Relaxed surfaces of MnNi3O6 (R3)

Miller indices refer to the conventional cell with roughly a = 4.9 Å, c = 13.5 Å. A slab's termination, or an adsorbate's site, needn't be the most stable one. Unless it was free, the lattice is the bulk crystal's, which may come from another functional.

A (0001) slab (3 Mn, 9 Ni and 18 O atoms, net moment 3 μB), relaxed in r2SCAN with the first 10 atoms held:
30
Lattice="4.8523 0 0 -2.4262 4.2022 0 0 0 27.1144" pbc="T T F"
Ni 0 2.801 11.614
O 1.484 0.058 12.505
O 4.06 1.256 12.505
O 1.735 2.888 12.505
Mn 2.426 1.401 13.423
Ni 0 0 13.679
O 3.231 0.157 14.624
O 0.947 1.326 14.624
O 3.101 2.719 14.624
Ni 0 2.801 15.5
Ni 0 0 7.561
O 1.767 0.039 8.01
O 3.935 1.511 8.01
O 1.576 2.652 8.01
Mn 0 2.801 8.98
Ni 2.426 1.401 9.124
O 0.822 1.54 10.132
O -1.504 2.72 10.132
O 0.682 4.144 10.132
Ni 0 0 11.027
Ni 2.426 1.401 16.094
O -0.689 1.467 16.994
O 1.501 2.872 16.994
O -0.811 4.066 16.994
Mn 0 0 17.995
Ni 0 2.801 18.116
O 0.653 1.378 19.107
O -1.56 2.948 19.107
O 0.906 4.079 19.107
Ni 2.426 1.401 19.564

A (01-12) slab (3 Mn, 9 Ni and 18 O atoms, net moment 3 μB), relaxed in r2SCAN with the first 10 atoms held:
30
Lattice="4.8523 0 0 0 5.2791 0 0 0 23.6974" pbc="T T F"
O 3.101 1.253 10.702
O 4.06 3.959 10.817
Ni 0 2.039 11.097
Mn 2.426 4.814 11.182
O 1.484 3.324 11.832
O 0.947 0.514 11.883
Ni 0 4.288 12.505
Ni 2.426 1.795 12.597
O 3.231 5.172 12.874
O 4.161 2.595 12.996
O 0.674 3.418 7.178
O 1.622 0.885 7.262
Ni 2.323 4.286 7.601
Mn 0.118 1.81 7.712
O 3.9 0.271 8.193
O 3.362 2.733 8.245
Ni 2.449 1.228 8.916
Ni 4.82 4.045 9.013
O 0.837 2.117 9.353
O 1.725 4.83 9.446
O 0.733 4.286 14.227
O 1.623 1.702 14.312
Ni 2.457 5.152 14.698
Mn 0.048 2.57 14.757
O 3.984 1.082 15.499
O 3.453 3.631 15.518
Ni 2.424 2.098 16.066
Ni 0.129 4.806 16.064
O 1.726 0.38 16.448
O 0.833 3.029 16.408

A (10-14) slab (4 Mn, 12 Ni and 24 O atoms, net moment 4 μB), relaxed in r2SCAN with the first 18 atoms held:
40
Lattice="4.8523 0 0 0 7.1703 0 0 0 24.594" pbc="T T F"
O 4.161 6.735 10.444
O 0.805 3.021 10.492
Mn 0 1.3 10.654
Ni 0 4.785 10.779
Ni 2.426 6.247 11.193
Ni 2.426 2.554 11.328
O 1.634 0.84 11.462
O 3.101 4.302 11.515
O 3.91 1.776 12.21
O 0.947 5.391 12.385
O 1.735 2.848 13.066
O 3.231 6.305 13.114
Mn 2.426 4.583 13.277
Ni 2.426 0.898 13.402
Ni 0 2.36 13.816
Ni 0 5.838 13.95
O 0.675 0.416 14.137
O 4.06 4.124 14.085
O 0.943 5.945 7.217
O 1.841 3.415 7.828
O 3.234 6.893 7.867
Mn 2.311 5.192 8.055
Ni 2.462 1.446 8.243
Ni 0.141 3.028 8.623
Ni 4.824 6.424 8.688
O 0.659 1.048 8.832
O 4.066 4.719 8.783
O 1.475 5.663 9.6
O 3.395 2.13 9.757
O 1.46 5.03 14.827
O 3.4 1.514 14.954
O 4.173 6.113 15.74
O 0.791 2.455 15.786
Mn 0.002 0.737 15.97
Ni 4.707 4.135 15.976
Ni 2.387 5.677 16.354
Ni 2.456 1.981 16.559
O 1.614 0.225 16.708
O 3.013 3.826 16.754
O 3.898 1.232 17.36

A (10-17) slab (6 Mn, 18 Ni and 36 O atoms, net moment 6 μB), relaxed in r2SCAN with the first 24 atoms held:
60
Lattice="4.8523 0 0 -2.4262 10.7779 0 0 0 25.4572" pbc="T T F"
O 1.634 0.615 10.842
Ni 2.426 8.099 10.964
Ni 0 9.617 11.01
O 3.231 6.318 11.114
O 3.91 1.705 11.339
Mn 2.426 4.688 11.691
O 0.675 7.81 11.795
O 1.735 2.953 11.909
Ni 0 6.068 12.039
O -1.48 9.077 12.374
O -0.792 4.438 12.587
Ni 2.426 1.144 12.709
Ni 0 2.663 12.755
O 0.805 10.141 12.859
O 1.484 5.528 13.084
Mn 0 8.511 13.436
O 0.675 0.855 13.54
O -0.691 6.776 13.653
Ni 2.426 9.891 13.784
O 3.373 2.123 14.118
O 1.634 8.261 14.331
Ni 0 4.967 14.453
Ni 2.426 6.486 14.499
O 0.805 3.186 14.604
O -1.46 8.281 7.263
O 0.845 9.31 7.649
Ni 2.442 0.165 7.846
O 0.654 0.064 8.286
Mn -0.099 7.743 8.259
O -0.593 5.978 8.441
Ni 2.42 9.11 8.578
O 3.308 1.432 8.889
O 1.646 7.487 9.086
Ni 0.033 4.264 9.32
Ni 2.554 5.825 9.312
O 0.831 2.534 9.368
O -0.931 8.615 9.631
Mn -0.008 0.905 9.847
O 3.093 3.987 9.996
O 1.727 9.91 10.156
Ni 2.413 2.234 10.306
O 0.969 5.271 10.626
O -0.961 9.333 14.824
Mn 0.022 1.58 15.182
O 3.121 4.696 15.312
O 1.745 10.602 15.444
Ni 2.434 2.934 15.596
O 0.952 6.007 15.784
O 1.604 1.272 16.091
Ni -0.036 10.318 16.137
Ni 2.227 8.764 16.163
O 3.194 7.145 16.355
O 3.96 2.412 16.567
Mn 2.35 5.525 16.96
O 0.594 8.712 17.072
O 1.732 3.774 17.153
Ni -0.021 6.906 17.263
Ni -0.055 3.699 17.581
O -0.875 5.308 17.86
O 1.434 6.351 18.202

A (10-17) slab (6 Mn, 18 Ni and 36 O atoms, net moment 4.1 μB), relaxed in r2SCAN with the first 24 atoms held:
60
Lattice="4.8523 0 0 -2.4262 10.7779 0 0 0 25.4572" pbc="T T F"
O 1.634 0.615 10.842
Ni 2.426 8.099 10.964
Ni 0 9.617 11.01
O 3.231 6.318 11.114
O 3.91 1.705 11.339
Mn 2.426 4.688 11.691
O 0.675 7.81 11.795
O 1.735 2.953 11.909
Ni 0 6.068 12.039
O -1.48 9.077 12.374
O -0.792 4.438 12.587
Ni 2.426 1.144 12.709
Ni 0 2.663 12.755
O 0.805 10.141 12.859
O 1.484 5.528 13.084
Mn 0 8.511 13.436
O 0.675 0.855 13.54
O -0.691 6.776 13.653
Ni 2.426 9.891 13.784
O 3.373 2.123 14.118
O 1.634 8.261 14.331
Ni 0 4.967 14.453
Ni 2.426 6.486 14.499
O 0.805 3.186 14.604
O -1.461 8.281 7.265
O 0.845 9.308 7.651
Ni 2.441 0.163 7.845
O 0.652 0.063 8.287
Mn -0.099 7.743 8.261
O -0.596 5.976 8.441
Ni 2.419 9.11 8.58
O 3.307 1.431 8.888
O 1.647 7.487 9.092
Ni 0.032 4.264 9.319
Ni 2.553 5.823 9.312
O 0.83 2.534 9.368
O -0.931 8.615 9.634
Mn -0.008 0.906 9.847
O 3.093 3.987 9.996
O 1.726 9.909 10.159
Ni 2.413 2.233 10.306
O 0.968 5.272 10.626
O -0.976 9.33 14.875
Mn 0.027 1.596 15.185
O 3.128 4.7 15.301
O 1.754 10.575 15.465
Ni 2.438 2.945 15.606
O 0.96 6.011 15.767
O 1.605 1.283 16.099
Ni 2.332 8.81 16.094
Ni -0.02 10.343 16.176
O 3.189 7.19 16.361
O 3.971 2.433 16.57
Mn 2.37 5.535 16.945
O 0.746 8.681 17.007
O 1.746 3.778 17.162
Ni 0.023 6.939 17.253
Ni -0.042 3.738 17.591
O -0.865 5.357 17.839
O 1.441 6.353 18.203
